Relaxed crystal structures

MgZn2(AsO4)2 (P21/c), relaxed in HSE06:
{"group": "P2_1/c", "cell": {"a": 5.287, "b": 8.458, "c": 8.932, "beta": 119.34}, "sites": [["Mg", "2a", 0, 0, 0], ["Zn", "4e", 0.019, 0.1401, 0.6114], ["As", "4e", 0.3482, 0.6929, 0.3035], ["O", "4e", 0.1724, 0.6308, 0.7417], ["O", "4e", 0.2085, 0.5677, 0.1349], ["O", "4e", 0.2677, 0.6365, 0.4547], ["O", "4e", 0.2915, 0.1968, 0.1188]]}

Zn6VO4(PO4)3 (P1), relaxed in HSE06:
{"group": "P1", "cell": {"a": 5.373, "b": 8.487, "c": 8.473, "alpha": 74.43, "beta": 71.87, "gamma": 89.98}, "sites": [["Zn", "1a", 0, 0, 0], ["Zn", "1a", -0.0101, 0.4769, 0.6317], ["Zn", "1a", 0.3725, 0.9413, 0.2576], ["Zn", "1a", 0.558, 0.5058, 0.9904], ["Zn", "1a", 0.9151, 0.9664, 0.6277], ["Zn", "1a", 0.9504, 0.4604, 0.2448], ["V", "1a", 0.3763, 0.2607, 0.3876], ["P", "1a", 0.1126, 0.6876, 0.8682], ["P", "1a", 0.5689, 0.1811, 0.8749], ["P", "1a", 0.8112, 0.764, 0.3782], ["O", "1a", 0.0453, 0.8731, 0.2235], ["O", "1a", 0.0268, 0.8658, 0.8386], ["O", "1a", 0.135, 0.6366, 0.7075], ["O", "1a", 0.2427, 0.0604, 0.4309], ["O", "1a", 0.2401, 0.331, 0.5547], ["O", "1a", 0.272, 0.1741, 0.9284], ["O", "1a", 0.3012, 0.3861, 0.2108], ["O", "1a", 0.3594, 0.6829, 0.919], ["O", "1a", 0.578, 0.7636, 0.3138], ["O", "1a", 0.6425, 0.0757, 0.0353], ["O", "1a", 0.7016, 0.1239, 0.718], ["O", "1a", 0.68, 0.3632, 0.836], ["O", "1a", 0.7014, 0.2702, 0.3333], ["O", "1a", 0.7621, 0.8226, 0.5369], ["O", "1a", 0.8971, 0.5853, 0.4178], ["O", "1a", 0.8866, 0.5739, 0.0254]]}

CaZn2(PO4)2 (P-1), relaxed in HSE06:
{"group": "P-1", "cell": {"a": 4.999, "b": 8.46, "c": 8.999, "alpha": 113.48, "beta": 102.23, "gamma": 93.96}, "sites": [["Ca", "2i", 0.2254, 0.2319, 0.0522], ["Zn", "2i", 0.1592, 0.4175, 0.7129], ["Zn", "2i", 0.3829, 0.1091, 0.4109], ["P", "2i", 0.107, 0.7805, 0.6962], ["P", "2i", 0.3186, 0.7087, 0.1826], ["O", "2i", -0.0002, 0.6702, 0.1484], ["O", "2i", 0.002, 0.3822, 0.2844], ["O", "2i", 0.0346, 0.9384, 0.8298], ["O", "2i", 0.0653, 0.2299, 0.4756], ["O", "2i", 0.3902, 0.7577, 0.0506], ["O", "2i", 0.4176, 0.7902, 0.7038], ["O", "2i", 0.4289, 0.8662, 0.3586], ["O", "2i", 0.4418, 0.5524, 0.1985]]}

Zn2Sn3O8 (P4332), relaxed in HSE06:
{"group": "P4_332", "cell": {"a": 8.675}, "sites": [["Zn", "8c", -0.0123, -0.0123, -0.0123], ["Sn", "12d", 0.125, 0.3554, 0.8946], ["O", "8c", 0.3974, 0.3974, 0.3974], ["O", "24e", 0.1224, 0.1378, 0.3902]]}

Zn2Zr3O8 (P4332), relaxed in HSE06:
{"group": "P4_332", "cell": {"a": 8.741}, "sites": [["Zn", "8c", -0.0206, -0.0206, -0.0206], ["Zr", "12d", 0.125, 0.3465, 0.9035], ["O", "8c", 0.4032, 0.4032, 0.4032], ["O", "24e", 0.1294, 0.1391, 0.3893]]}
